Relaxed point defects in Cu6Zn3Sn3Se4S8 (Cm)

Each is one defect in a periodic cell, named by the atoms that it adds and removes. Nearby atoms may have rearranged, and its site needn't be the most stable one. Unless it was free, the lattice is the bulk crystal's, which may come from another functional.

Co in place of one Cu atom (CoCu23S32Se16Sn12Zn12, charge +4, atomic moments summing to 1.9 μB), loosely relaxed in r2SCAN:
96
Lattice="7.7995 -7.7428 -0.0052 7.7995 7.7428 -0.0052 3.8983 0 16.5707" pbc="T T T"
Cu 11.702 2.043 -0.006
Se 7.886 -3.869 1.288
Se 3.986 -0.002 1.289
Se 11.786 -0.003 1.292
Se 7.883 3.872 1.286
S 11.644 -3.873 1.359
S 7.744 -0.004 1.362
S 15.549 -0.004 1.355
S 11.645 3.876 1.365
Sn 5.838 -3.865 2.795
Zn 9.802 -3.865 2.828
Sn 1.939 -0.002 2.796
Zn 5.901 0.005 2.83
Sn 9.732 0 2.794
Zn 13.707 0.005 2.826
Sn 5.833 3.874 2.795
Zn 9.8 3.878 2.829
S 9.747 -5.754 4.244
S 13.644 -1.882 4.248
S 13.647 1.889 4.244
S 9.745 1.991 4.247
S 9.749 -1.985 4.253
S 5.845 -1.879 4.254
S 5.848 1.888 4.252
S 9.751 5.758 4.253
Cu 7.802 -5.813 5.423
Cu 3.902 -1.939 5.442
Cu 7.797 -1.934 5.427
Cu 11.701 -1.939 5.435
Cu 3.898 1.93 5.428
Cu 7.8 1.931 5.432
Cu 11.697 1.931 5.422
Cu 7.799 5.796 5.427
Se 7.695 -3.871 6.861
Se 11.776 -3.88 6.885
Se 3.798 0.006 6.877
Se 7.876 0.003 6.884
Se 11.603 0.009 6.872
Se 15.683 -0.002 6.866
Se 7.702 3.87 6.872
Se 11.781 3.866 6.887
Sn 9.726 -3.826 8.383
Sn 5.831 0.016 8.409
Sn 13.637 -0.038 8.376
Sn 9.733 3.867 8.407
Zn 13.653 -3.873 8.479
Zn 5.853 -3.831 8.475
Zn 9.744 0.017 8.481
Zn 17.548 -0.031 8.464
S 9.746 -5.846 9.873
S 5.846 -1.962 9.887
S 13.647 -1.982 9.879
S 9.754 -1.878 9.882
S 9.758 1.898 9.887
S 5.845 1.984 9.888
S 13.661 1.973 9.873
S 9.751 5.845 9.882
Cu 11.692 -5.72 11.086
Cu 11.693 -2.043 11.079
Cu 7.8 -1.822 11.071
Cu 15.592 -1.839 11.082
Cu 7.794 1.83 11.081
Co 15.601 1.867 11.108
Cu 11.709 2.037 11.087
Cu 11.692 5.699 11.085
S 11.651 -3.871 12.445
Se 7.876 -3.843 12.436
Se 3.991 -0.004 12.409
Se 11.774 -0.001 12.401
Se 7.878 3.879 12.405
S 7.74 -0.002 12.455
S 15.548 0.002 12.451
S 11.63 3.874 12.453
Zn 9.859 -3.874 13.949
Sn 13.626 -3.872 13.894
Zn 5.916 0.012 13.941
Sn 9.718 0.005 13.9
Zn 13.674 0.01 13.946
Sn 17.563 0.007 13.918
Zn 9.798 3.873 13.938
Sn 13.578 3.872 13.92
S 9.75 -1.987 15.345
S 13.658 -1.881 15.344
S 9.752 -5.749 15.364
S 5.862 -1.882 15.352
S 5.856 1.891 15.359
S 13.658 1.887 15.361
S 9.754 1.989 15.355
S 9.745 5.761 15.351
Cu 11.7 -1.83 16.544
Cu 11.698 5.912 16.543
Cu 11.701 -5.923 16.553
Cu 7.801 -2.052 16.553
Cu 15.595 -2.053 16.555
Cu 11.696 1.816 16.551
Cu 7.801 2.042 16.555

Co in place of one Cu atom (CoCu23S32Se16Sn12Zn12, atomic moments summing to 1.9 μB), loosely relaxed in r2SCAN:
96
Lattice="7.7995 -7.7428 -0.0052 7.7995 7.7428 -0.0052 3.8983 0 16.5707" pbc="T T T"
Co 7.809 -6.023 0.074
Se 7.879 -3.885 1.254
Se 3.98 0.005 1.294
Se 11.781 0.002 1.277
Se 7.885 3.865 1.291
S 11.644 -3.872 1.362
S 15.541 -0.086 1.435
S 7.746 -0.006 1.364
S 11.643 3.869 1.371
Sn 5.846 -3.873 2.791
Zn 9.794 -3.881 2.817
Sn 1.964 -0.014 2.837
Zn 5.904 -0.004 2.83
Sn 9.734 -0.006 2.788
Sn 5.834 3.865 2.795
Zn 9.8 3.86 2.832
Zn 13.654 -0.01 2.859
S 9.74 -1.994 4.232
S 5.854 -1.889 4.246
S 5.849 1.879 4.248
S 9.746 1.976 4.247
S 9.747 -5.753 4.253
S 13.642 -1.901 4.255
S 13.645 1.884 4.251
S 9.752 5.736 4.263
Cu 7.799 -5.805 5.435
Cu 3.909 -1.939 5.437
Cu 7.802 -1.934 5.43
Cu 11.687 -1.942 5.425
Cu 3.903 1.94 5.437
Cu 7.799 1.936 5.431
Cu 11.694 1.937 5.43
Cu 7.798 5.803 5.433
Se 7.705 -3.868 6.878
Se 11.774 -3.87 6.891
Se 3.811 -0.001 6.878
Se 7.879 -0.001 6.885
Se 11.599 -0.005 6.869
Se 15.68 -0.002 6.882
Se 7.704 3.868 6.88
Se 11.778 3.87 6.889
Sn 9.732 -3.868 8.417
Sn 5.841 -0.002 8.415
Sn 13.631 -0.001 8.402
Sn 9.732 3.867 8.412
Zn 13.649 -3.871 8.483
Zn 9.749 -0.003 8.482
Zn 17.554 0 8.477
Zn 13.651 3.871 8.482
S 9.749 -5.849 9.877
S 5.853 -1.979 9.883
S 13.654 -1.973 9.877
S 9.744 -1.888 9.882
S 9.753 1.888 9.876
S 5.851 1.977 9.882
S 13.65 1.975 9.873
S 9.758 5.849 9.873
Cu 11.696 -5.697 11.084
Cu 11.696 -2.031 11.077
Cu 7.795 -1.823 11.103
Cu 15.602 -1.817 11.077
Cu 7.798 1.834 11.08
Cu 15.592 1.834 11.075
Cu 11.698 2.046 11.079
Cu 11.698 5.697 11.086
Se 7.887 -3.871 12.417
S 11.648 -3.858 12.442
Se 3.972 0 12.412
Se 11.77 0.009 12.411
Se 7.897 3.88 12.394
S 7.733 0.015 12.468
S 15.533 0.01 12.454
S 11.65 3.868 12.46
Zn 9.833 -3.856 13.933
Sn 13.633 -3.875 13.884
Zn 5.897 0.009 13.943
Sn 9.711 0.011 13.901
Zn 13.704 0.005 13.934
Sn 17.508 0.02 13.896
Zn 9.812 3.876 13.93
Sn 13.625 3.869 13.902
S 9.749 -1.974 15.346
S 13.657 -1.88 15.333
S 9.751 5.762 15.341
S 9.829 -5.737 15.363
S 5.861 -1.886 15.351
S 5.784 1.897 15.374
S 13.674 1.889 15.354
S 9.739 1.993 15.354
Cu 15.597 -2.057 16.538
Cu 11.702 -1.814 16.531
Cu 11.701 1.817 16.542
Cu 7.762 2.052 16.534
Cu 15.652 2.06 16.526
Cu 11.697 5.914 16.534
Cu 7.802 -2.053 16.563

Co in place of one Cu atom (CoCu23S32Se16Sn12Zn12, charge -2, atomic moments summing to 1.9 μB), loosely relaxed in r2SCAN:
96
Lattice="7.7995 -7.7428 -0.0052 7.7995 7.7428 -0.0052 3.8983 0 16.5707" pbc="T T T"
Cu 3.898 -2.035 0.003
Se 7.94 -3.911 1.233
S 11.592 -3.864 1.339
Se 4.033 0.018 1.297
Se 11.823 0.015 1.277
Se 7.946 3.887 1.28
S 7.733 0.002 1.362
S 15.531 0.004 1.373
S 11.59 3.877 1.353
Sn 5.838 -3.868 2.772
Zn 9.797 -3.892 2.816
Sn 1.97 -0.048 2.848
Sn 9.75 -0.012 2.775
Sn 5.834 3.87 2.769
Zn 5.917 -0.002 2.852
Zn 13.703 0.01 2.855
Zn 9.808 3.86 2.85
S 9.761 -2.006 4.24
S 9.766 -5.738 4.268
S 5.868 -1.869 4.275
S 13.664 -1.866 4.261
S 5.865 1.867 4.269
S 13.659 1.869 4.271
S 9.756 1.967 4.254
S 9.782 5.677 4.326
Cu 7.815 -5.806 5.429
Cu 7.82 -1.936 5.428
Cu 11.709 -1.935 5.42
Cu 3.914 1.934 5.433
Cu 7.813 1.932 5.43
Cu 11.705 1.928 5.423
Cu 7.808 5.801 5.437
Cu 3.938 -1.942 5.472
Se 7.705 -3.869 6.879
Se 11.792 -3.869 6.885
Se 3.805 0.004 6.895
Se 7.895 -0.002 6.895
Se 11.601 -0.006 6.881
Se 15.695 -0.001 6.888
Se 7.702 3.862 6.885
Se 11.797 3.852 6.897
Sn 9.74 -3.872 8.414
Sn 5.845 0 8.419
Sn 13.641 -0.004 8.405
Sn 9.739 3.864 8.415
Zn 13.653 -3.878 8.483
Zn 9.755 -0.001 8.486
Zn 17.553 -0.006 8.484
Zn 13.662 3.866 8.484
S 9.745 -5.859 9.882
S 5.843 -1.989 9.881
S 13.645 -1.99 9.875
S 9.745 -1.887 9.882
S 9.748 1.882 9.885
S 5.848 1.983 9.889
S 13.643 1.981 9.878
S 9.742 5.846 9.884
Cu 11.687 -5.709 11.088
Cu 11.692 -2.03 11.079
Cu 7.788 -1.823 11.082
Cu 15.585 -1.835 11.084
Cu 7.794 1.834 11.085
Cu 15.588 1.825 11.078
Cu 11.689 2.039 11.087
Cu 11.687 5.699 11.083
Se 7.867 -3.868 12.39
S 11.627 -3.864 12.432
Se 3.988 -0.004 12.398
Se 11.777 0.004 12.408
S 15.519 -0.001 12.44
Se 7.914 3.872 12.405
S 7.713 0.005 12.453
S 11.623 3.871 12.456
Sn 13.622 -3.892 13.902
Zn 9.807 -3.808 13.884
Zn 5.897 0.014 13.936
Sn 9.704 0.014 13.91
Zn 13.705 -0.012 13.929
Sn 17.514 -0.005 13.881
Zn 9.81 3.881 13.947
Sn 13.612 3.87 13.899
S 9.72 -5.68 15.295
S 5.866 -1.872 15.341
S 13.656 -1.873 15.344
S 13.653 1.869 15.338
S 9.753 -1.986 15.359
S 5.768 1.847 15.401
S 9.738 2.007 15.37
S 9.764 5.748 15.361
Co 11.559 -5.998 16.55
Cu 15.603 -2.046 16.538
Cu 7.751 2.055 16.534
Cu 15.602 2.074 16.536
Cu 11.711 5.945 16.547
Cu 11.699 -1.829 16.552
Cu 11.696 1.83 16.552

Co in place of one Cu atom (CoCu23S32Se16Sn12Zn12, charge -1, atomic moments summing to 1.2 μB), loosely relaxed in r2SCAN:
96
Lattice="7.7995 -7.7428 -0.0052 7.7995 7.7428 -0.0052 3.8983 0 16.5707" pbc="T T T"
Cu 3.912 -2.039 0.004
Se 7.894 -3.904 1.263
Se 4.03 0.015 1.293
Se 11.834 0.011 1.266
Se 7.9 3.886 1.294
S 11.645 -3.867 1.365
S 7.73 -0.004 1.352
S 15.539 0 1.376
S 11.643 3.875 1.374
Sn 5.849 -3.872 2.797
Zn 9.804 -3.896 2.829
Sn 1.956 -0.041 2.843
Zn 5.915 -0.004 2.83
Sn 9.745 -0.017 2.775
Zn 13.707 0.002 2.832
Sn 5.84 3.873 2.8
Zn 9.809 3.863 2.851
S 9.755 -2.012 4.243
S 13.658 -1.88 4.247
S 5.857 1.883 4.25
S 13.654 1.884 4.246
S 9.754 1.972 4.249
S 9.762 -5.745 4.268
S 5.865 -1.887 4.255
S 9.775 5.687 4.315
Cu 7.808 -5.8 5.426
Cu 7.814 -1.941 5.432
Cu 11.706 -1.942 5.42
Cu 3.912 1.944 5.435
Cu 7.806 1.939 5.427
Cu 11.705 1.935 5.422
Cu 7.801 5.794 5.434
Cu 3.933 -1.95 5.462
Se 7.697 -3.874 6.881
Se 11.794 -3.868 6.892
Se 3.812 0.002 6.877
Se 7.885 -0.001 6.883
Se 11.604 -0.006 6.866
Se 15.687 -0.001 6.872
Se 7.69 3.861 6.886
Se 11.803 3.851 6.9
Sn 9.742 -3.869 8.416
Sn 5.838 -0.001 8.416
Sn 13.636 -0.004 8.401
Sn 9.738 3.868 8.415
Zn 13.648 -3.876 8.489
Zn 9.754 -0.002 8.482
Zn 17.553 -0.003 8.476
Zn 13.66 3.868 8.491
S 9.748 -5.863 9.877
S 5.847 -1.975 9.883
S 13.646 -1.975 9.875
S 9.744 -1.879 9.886
S 9.747 1.878 9.88
S 5.848 1.972 9.885
S 13.65 1.968 9.876
S 9.75 5.857 9.882
Cu 11.69 -5.71 11.09
Cu 11.694 -2.03 11.077
Cu 7.791 -1.809 11.092
Cu 15.591 -1.832 11.074
Cu 7.795 1.829 11.089
Cu 15.593 1.822 11.079
Cu 11.694 2.036 11.08
Cu 11.693 5.705 11.084
Se 7.871 -3.862 12.382
S 11.64 -3.864 12.429
Se 3.983 -0.001 12.421
Se 11.776 0.002 12.416
S 15.515 -0.006 12.443
Se 7.9 3.873 12.402
S 11.633 3.868 12.446
S 7.716 0.011 12.48
Sn 13.62 -3.9 13.907
Zn 9.815 -3.822 13.878
Sn 9.703 0.021 13.914
Zn 13.704 -0.01 13.943
Sn 17.491 0.011 13.881
Zn 9.813 3.878 13.932
Sn 13.617 3.873 13.897
Zn 5.893 0.01 13.975
S 9.724 -5.697 15.29
S 9.753 -1.989 15.335
S 13.657 -1.886 15.349
S 9.76 5.761 15.336
S 5.865 -1.889 15.367
S 5.775 1.863 15.425
S 13.652 1.883 15.357
S 9.737 2.012 15.362
Cu 15.61 -2.054 16.538
Cu 11.696 -1.828 16.543
Cu 11.69 1.827 16.55
Cu 7.765 2.054 16.541
Cu 15.613 2.07 16.538
Cu 11.699 5.949 16.543
Co 11.568 -5.991 16.551

Co in place of one Cu atom (CoCu23S32Se16Sn12Zn12, charge +1, atomic moments summing to 2.8 μB), loosely relaxed in r2SCAN:
96
Lattice="7.7995 -7.7428 -0.0052 7.7995 7.7428 -0.0052 3.8983 0 16.5707" pbc="T T T"
Se 7.883 -3.863 1.287
Se 3.985 0.003 1.291
Se 11.783 -0.001 1.292
Se 7.881 3.877 1.287
S 11.644 -3.871 1.366
S 7.744 -0.003 1.367
S 15.549 -0.004 1.361
S 11.644 3.876 1.371
Sn 5.836 -3.868 2.801
Zn 9.799 -3.871 2.829
Sn 1.939 -0.004 2.802
Zn 5.9 -0.003 2.833
Sn 9.731 -0.002 2.798
Zn 13.703 -0.004 2.827
Sn 5.833 3.869 2.8
Zn 9.798 3.873 2.832
S 9.749 -5.757 4.244
S 13.646 -1.887 4.249
S 13.646 1.884 4.241
S 9.744 1.987 4.246
S 9.748 -1.988 4.252
S 5.845 -1.884 4.255
S 5.848 1.883 4.25
S 9.749 5.755 4.252
Cu 7.799 -5.803 5.417
Cu 3.899 -1.933 5.437
Cu 7.797 -1.928 5.428
Cu 11.699 -1.933 5.431
Cu 3.901 1.939 5.425
Cu 7.799 1.939 5.427
Cu 11.696 1.943 5.419
Cu 7.799 5.805 5.426
Se 7.696 -3.872 6.867
Se 11.777 -3.878 6.888
Se 3.802 0.009 6.882
Se 7.874 0.005 6.888
Se 11.598 0.012 6.872
Se 15.682 0.004 6.871
Se 7.704 3.871 6.876
Se 11.782 3.868 6.893
Sn 9.73 -3.823 8.378
Sn 13.634 -0.056 8.368
Sn 5.835 0.005 8.407
Sn 9.73 3.865 8.403
Zn 13.654 -3.879 8.478
Zn 9.743 0.009 8.481
Zn 17.548 -0.041 8.461
Zn 13.652 3.908 8.471
S 9.738 -5.854 9.873
S 5.847 -1.967 9.887
S 13.648 -1.987 9.879
S 9.756 -1.883 9.882
S 9.759 1.896 9.885
S 5.84 1.977 9.886
S 13.665 1.962 9.871
S 9.753 5.839 9.882
Cu 11.687 -5.715 11.083
Cu 11.697 -2.044 11.081
Cu 7.802 -1.816 11.072
Cu 15.594 -1.82 11.083
Cu 7.794 1.835 11.08
Co 15.598 1.864 11.099
Cu 11.708 2.047 11.083
Cu 11.694 5.701 11.083
S 11.653 -3.872 12.446
Se 7.874 -3.85 12.427
Se 3.986 -0.006 12.411
Se 11.77 0 12.402
S 15.547 0.012 12.448
Se 7.878 3.885 12.405
S 7.738 -0.002 12.456
S 11.63 3.876 12.453
Zn 9.859 -3.88 13.948
Sn 13.626 -3.874 13.901
Zn 5.915 0.006 13.942
Sn 9.712 0.002 13.903
Zn 13.672 0.011 13.944
Sn 17.563 0.008 13.923
Zn 9.799 3.87 13.94
Sn 13.575 3.866 13.924
S 9.75 -1.991 15.337
S 5.867 -1.888 15.344
S 13.663 -1.879 15.336
S 9.756 1.986 15.349
S 9.748 5.762 15.346
S 9.757 -5.75 15.363
S 5.856 1.888 15.353
S 13.657 1.884 15.359
Cu 11.704 -1.816 16.539
Cu 11.704 5.924 16.543
Cu 11.706 -5.921 16.563
Cu 15.6 -2.053 16.556
Cu 7.805 -2.05 16.561
Cu 11.697 1.82 16.559
Cu 7.804 2.056 16.553
Cu 15.604 2.055 16.56

Pd in place of one Cu atom (Cu23PdS32Se16Sn12Zn12, charge +1, atomic moments summing to 1.7 μB), loosely relaxed in r2SCAN:
96
Lattice="7.7995 -7.7428 -0.0052 7.7995 7.7428 -0.0052 3.8983 0 16.5707" pbc="T T T"
Se 7.877 -3.877 1.284
S 11.661 -3.87 1.349
Se 4.008 -0.015 1.271
Se 11.756 -0.013 1.262
S 15.549 -0.004 1.35
Se 7.882 3.868 1.288
S 11.623 3.875 1.346
S 7.747 -0.004 1.369
Sn 5.815 -3.867 2.762
Zn 9.81 -3.852 2.794
Sn 1.956 -0.019 2.756
Zn 5.903 -0.02 2.827
Sn 9.734 -0.005 2.791
Zn 13.684 -0.029 2.774
Sn 5.836 3.866 2.795
Zn 9.795 3.885 2.825
S 9.85 -5.764 4.163
S 9.748 -1.99 4.245
S 5.846 -1.903 4.247
S 13.644 -1.886 4.235
S 5.86 1.873 4.248
S 13.542 1.861 4.157
S 9.735 1.991 4.242
S 9.747 5.767 4.244
Pd 7.799 -5.803 5.41
Cu 7.796 -1.956 5.438
Cu 3.899 -1.941 5.43
Cu 11.7 -1.938 5.426
Cu 3.922 1.934 5.435
Cu 7.801 1.933 5.437
Cu 11.674 1.934 5.427
Cu 7.795 5.818 5.44
Se 11.774 -3.867 6.892
Se 3.809 -0.003 6.876
Se 7.879 -0.015 6.891
Se 11.604 -0.005 6.876
Se 15.688 -0.029 6.935
Se 7.702 3.885 6.875
Se 11.783 3.872 6.889
Se 7.695 -3.83 6.964
Sn 5.835 -0.002 8.42
Sn 9.736 3.877 8.415
Sn 9.761 -3.858 8.462
Zn 13.647 -3.868 8.483
Zn 9.753 0.001 8.488
Sn 13.607 -0.002 8.451
Zn 17.584 0.005 8.504
Zn 13.624 3.877 8.53
S 9.755 -5.849 9.898
S 5.847 -1.963 9.904
S 13.643 -1.988 9.894
S 9.765 -1.872 9.906
S 9.743 1.899 9.875
S 5.86 1.978 9.877
S 13.646 1.976 9.901
S 9.748 5.849 9.888
Cu 11.711 -5.705 11.083
Cu 11.702 -2.042 11.119
Cu 7.801 -1.822 11.091
Cu 15.594 -1.842 11.088
Cu 7.796 1.828 11.093
Cu 15.596 1.827 11.09
Cu 11.683 2.039 11.086
Cu 11.689 5.706 11.097
Se 7.878 -3.868 12.41
Se 3.976 0.005 12.416
Se 11.778 0.008 12.415
Se 7.879 3.867 12.416
S 11.643 -3.883 12.462
S 7.741 0.005 12.467
S 15.541 -0.005 12.458
S 11.636 3.872 12.454
Zn 9.806 -3.882 13.938
Sn 13.62 -3.878 13.903
Zn 5.907 -0.003 13.941
Sn 9.721 -0.003 13.904
Zn 13.71 -0.006 13.936
Sn 17.519 -0.001 13.896
Zn 9.81 3.864 13.938
Sn 13.615 3.866 13.894
S 9.76 -1.993 15.343
S 5.854 -1.891 15.347
S 13.651 -1.893 15.347
S 13.65 1.883 15.343
S 9.759 5.754 15.344
S 9.752 -5.763 15.354
S 5.859 1.88 15.354
S 9.759 1.981 15.351
Cu 11.702 -5.928 16.542
Cu 7.801 -2.059 16.532
Cu 15.604 -2.062 16.528
Cu 15.593 2.05 16.543
Cu 11.703 5.918 16.544
Cu 11.7 -1.823 16.552
Cu 11.702 1.813 16.551
Cu 7.806 2.046 16.552

Pd in place of one Cu atom (Cu23PdS32Se16Sn12Zn12, charge -1), loosely relaxed in r2SCAN:
96
Lattice="7.7995 -7.7428 -0.0052 7.7995 7.7428 -0.0052 3.8983 0 16.5707" pbc="T T T"
Cu 3.855 -1.978 0.049
Cu 3.867 1.998 0.058
Se 11.679 -0.004 1.243
Se 7.9 -3.879 1.294
S 11.678 -3.832 1.314
S 15.444 -0.045 1.282
Se 7.886 3.865 1.283
Se 3.761 0.007 1.426
S 7.66 -0.004 1.378
S 11.64 3.889 1.351
Zn 13.614 -0.055 2.736
Sn 5.832 -3.907 2.797
Zn 9.841 -3.774 2.808
Zn 5.758 -0.016 2.821
Sn 9.663 0.048 2.795
Sn 5.837 3.856 2.797
Zn 9.805 3.946 2.825
Sn 1.624 0.185 3.031
S 10.259 -5.525 4.239
S 5.844 -1.913 4.244
S 9.729 -1.919 4.249
S 13.64 -1.896 4.234
S 13.554 1.807 4.166
S 5.978 1.869 4.242
S 9.782 2.033 4.232
S 9.72 5.773 4.269
Pd 8.073 -6.015 4.777
Cu 3.892 -1.92 5.407
Cu 11.693 -1.899 5.41
Cu 7.785 -2.008 5.463
Cu 7.89 1.921 5.467
Cu 11.696 1.943 5.467
Cu 7.778 5.803 5.479
Cu 4.206 1.977 5.633
Se 7.721 -4.003 6.795
Se 3.825 -0.007 6.898
Se 7.888 -0.04 6.891
Se 11.622 0.008 6.897
Se 15.68 0.019 6.883
Se 7.695 3.853 6.909
Se 11.78 3.893 6.881
Se 11.821 -3.788 6.952
Sn 9.708 -3.893 8.372
Sn 5.846 -0.025 8.425
Sn 13.676 -0.029 8.419
Zn 13.699 3.839 8.425
Sn 9.744 3.862 8.41
Zn 13.669 -3.866 8.546
Zn 9.762 -0.023 8.482
Zn 17.525 -0.02 8.47
S 9.745 -5.856 9.868
S 5.859 -2.019 9.865
S 13.643 -1.985 9.933
S 9.729 -1.919 9.867
S 9.743 1.878 9.872
S 5.848 1.953 9.896
S 13.637 1.973 9.87
S 9.754 5.835 9.885
Cu 11.683 -5.704 11.077
Cu 11.664 -2.053 11.082
Cu 7.788 -1.838 11.086
Cu 15.608 -1.828 11.092
Cu 7.799 1.816 11.087
Cu 15.588 1.827 11.062
Cu 11.689 2.034 11.075
Cu 11.706 5.686 11.074
Se 7.86 -3.879 12.409
Se 3.974 -0.007 12.403
Se 11.751 -0.007 12.408
Se 7.859 3.86 12.41
S 11.608 -3.881 12.46
S 7.732 -0.011 12.462
S 15.529 0.005 12.453
S 11.617 3.858 12.454
Zn 9.777 -3.858 13.946
Sn 13.591 -3.893 13.896
Zn 5.898 -0.003 13.943
Sn 9.699 -0.004 13.922
Zn 13.69 -0.005 13.927
Sn 17.511 0.01 13.886
Zn 9.786 3.847 13.937
Sn 13.598 3.867 13.893
S 9.721 -5.748 15.345
S 5.844 -1.893 15.341
S 13.612 -1.896 15.329
S 13.615 1.881 15.339
S 9.732 5.754 15.314
S 9.705 -1.981 15.377
S 5.838 1.877 15.359
S 9.705 1.977 15.37
Cu 11.676 -5.934 16.544
Cu 15.578 -2.041 16.486
Cu 15.565 2.071 16.543
Cu 11.682 5.89 16.504
Cu 11.67 -1.82 16.56
Cu 11.664 1.806 16.555

Pd in place of one Cu atom (Cu23PdS32Se16Sn12Zn12, atomic moments summing to 0.9 μB), loosely relaxed in r2SCAN:
96
Lattice="7.7995 -7.7428 -0.0052 7.7995 7.7428 -0.0052 3.8983 0 16.5707" pbc="T T T"
Cu 3.853 -1.989 0.04
Cu 3.861 1.995 0.047
Se 11.699 0.005 1.247
Se 7.889 -3.882 1.292
S 11.681 -3.834 1.302
S 15.463 -0.023 1.314
Se 7.893 3.865 1.277
Se 3.78 0.003 1.413
S 7.667 -0.002 1.376
S 11.639 3.885 1.353
Sn 5.824 -3.89 2.795
Zn 9.844 -3.721 2.761
Zn 5.767 -0.024 2.812
Sn 9.668 0.045 2.787
Zn 13.623 -0.046 2.753
Sn 5.836 3.864 2.784
Zn 9.803 3.941 2.82
Sn 1.671 0.141 3.021
S 10.211 -5.509 4.186
S 5.844 -1.908 4.249
S 13.632 -1.899 4.234
S 13.599 1.814 4.198
S 5.955 1.865 4.236
S 9.766 2.035 4.237
S 9.726 -1.918 4.251
S 9.726 5.756 4.282
Pd 8.103 -6.105 4.92
Cu 3.897 -1.928 5.417
Cu 11.688 -1.901 5.415
Cu 11.699 1.944 5.429
Cu 7.782 -2.013 5.463
Cu 7.864 1.905 5.463
Cu 7.767 5.754 5.462
Cu 4.156 1.974 5.592
Se 7.729 -3.996 6.819
Se 11.812 -3.796 6.94
Se 15.672 -0.052 6.884
Se 3.826 -0.004 6.89
Se 7.882 -0.05 6.893
Se 11.616 0.015 6.886
Se 7.701 3.834 6.913
Se 11.783 3.884 6.88
Sn 9.71 -3.883 8.384
Sn 5.858 -0.015 8.429
Sn 13.649 -0.011 8.418
Zn 13.696 3.847 8.433
Sn 9.749 3.862 8.41
Zn 13.669 -3.866 8.541
Zn 9.759 -0.016 8.483
Zn 17.546 0.002 8.475
S 9.744 -5.85 9.872
S 5.851 -2.008 9.865
S 13.65 -1.973 9.915
S 9.733 -1.91 9.87
S 9.742 1.883 9.873
S 5.846 1.961 9.897
S 13.639 1.978 9.873
S 9.748 5.848 9.874
Cu 11.683 -5.703 11.083
Cu 11.677 -2.046 11.075
Cu 7.785 -1.837 11.085
Cu 15.61 -1.833 11.095
Cu 7.798 1.819 11.091
Cu 15.587 1.827 11.069
Cu 11.688 2.031 11.077
Cu 11.698 5.689 11.076
Se 7.858 -3.875 12.407
Se 3.974 -0.005 12.404
Se 11.751 -0.004 12.412
Se 7.858 3.863 12.413
S 11.611 -3.873 12.457
S 7.732 -0.009 12.462
S 15.529 0.003 12.455
S 11.616 3.861 12.451
Zn 9.78 -3.853 13.942
Sn 13.591 -3.889 13.899
Zn 5.9 -0.003 13.944
Sn 9.702 -0.002 13.918
Zn 13.69 -0.01 13.929
Sn 17.512 0.013 13.887
Zn 9.789 3.852 13.94
Sn 13.597 3.87 13.894
S 9.721 -5.745 15.343
S 5.84 -1.891 15.347
S 13.613 -1.897 15.336
S 13.613 1.882 15.336
S 9.741 5.762 15.321
S 9.705 -1.977 15.376
S 5.832 1.878 15.358
S 9.703 1.977 15.366
Cu 11.67 -5.936 16.539
Cu 15.582 -2.031 16.487
Cu 11.66 1.804 16.548
Cu 15.559 2.074 16.534
Cu 11.681 5.907 16.523
Cu 11.666 -1.823 16.561

Pd in place of one Cu atom (Cu23PdS32Se16Sn12Zn12, charge +3), relaxed in r2SCAN:
96
Lattice="7.7995 -7.7428 -0.0052 7.7995 7.7428 -0.0052 3.8983 0 16.5707" pbc="T T T"
Se 7.882 -3.877 1.279
S 11.656 -3.868 1.343
Se 4.006 -0.012 1.268
Se 11.757 -0.009 1.258
S 15.549 0 1.34
Se 7.879 3.87 1.287
S 11.623 3.879 1.339
S 7.74 0.002 1.365
Sn 5.817 -3.862 2.77
Zn 9.81 -3.83 2.793
Sn 1.949 -0.001 2.76
Zn 5.898 -0.012 2.831
Sn 9.73 0.006 2.789
Zn 13.688 -0.016 2.768
Sn 5.833 3.878 2.792
Zn 9.794 3.896 2.824
S 9.825 -5.74 4.175
S 9.748 -1.978 4.25
S 13.64 -1.871 4.234
S 13.564 1.862 4.166
S 9.741 2.003 4.247
S 9.743 5.78 4.245
S 5.843 -1.897 4.254
S 5.851 1.885 4.253
Pd 7.8 -5.808 5.405
Cu 7.796 -1.95 5.438
Cu 3.894 -1.944 5.433
Cu 11.702 -1.938 5.429
Cu 3.906 1.933 5.43
Cu 7.801 1.938 5.433
Cu 11.689 1.933 5.423
Cu 7.789 5.821 5.442
Se 11.762 -3.863 6.889
Se 3.808 0.003 6.87
Se 7.877 -0.002 6.888
Se 11.601 0.003 6.872
Se 15.677 -0.019 6.921
Se 7.697 3.893 6.871
Se 11.782 3.878 6.886
Se 7.696 -3.822 6.953
Sn 5.826 0.015 8.415
Sn 13.604 0.015 8.447
Sn 9.742 3.893 8.409
Zn 9.778 -7.715 8.498
Zn 13.637 -3.851 8.48
Sn 9.747 -3.835 8.459
Zn 9.75 0.017 8.484
Zn 13.625 3.903 8.522
S 9.752 -5.834 9.898
S 13.644 -1.974 9.899
S 5.842 -1.944 9.905
S 9.762 -1.85 9.913
S 9.74 1.914 9.874
S 5.856 1.997 9.878
S 13.643 2.001 9.899
S 9.744 5.872 9.883
Cu 11.709 -5.71 11.083
Cu 11.7 -2.034 11.113
Cu 7.795 -1.824 11.092
Cu 15.595 -1.845 11.09
Cu 7.791 1.835 11.092
Cu 15.591 1.833 11.086
Cu 11.679 2.038 11.086
Cu 11.68 5.715 11.089
Se 7.88 -3.862 12.407
Se 3.981 0.009 12.412
Se 11.781 0.016 12.411
Se 7.881 3.874 12.412
S 11.632 3.882 12.443
S 11.642 -3.874 12.451
S 7.738 0.011 12.459
S 15.539 0.003 12.451
Zn 9.808 -3.865 13.934
Sn 13.617 -3.869 13.9
Zn 5.91 0.012 13.941
Sn 9.716 0.008 13.902
Zn 13.712 0.007 13.936
Sn 17.515 0.008 13.894
Zn 9.812 3.88 13.936
Sn 13.615 3.876 13.887
S 9.759 -1.982 15.347
S 5.849 -1.882 15.347
S 13.648 -1.883 15.35
S 13.649 1.893 15.346
S 9.758 5.763 15.348
S 9.751 -5.75 15.352
S 5.857 1.89 15.358
S 9.757 1.995 15.353
Cu 11.699 -5.926 16.536
Cu 7.796 -2.055 16.525
Cu 15.602 -2.059 16.523
Cu 11.7 1.816 16.546
Cu 15.592 2.047 16.543
Cu 11.703 5.911 16.544
Cu 11.699 -1.827 16.556
Cu 7.807 2.042 16.553
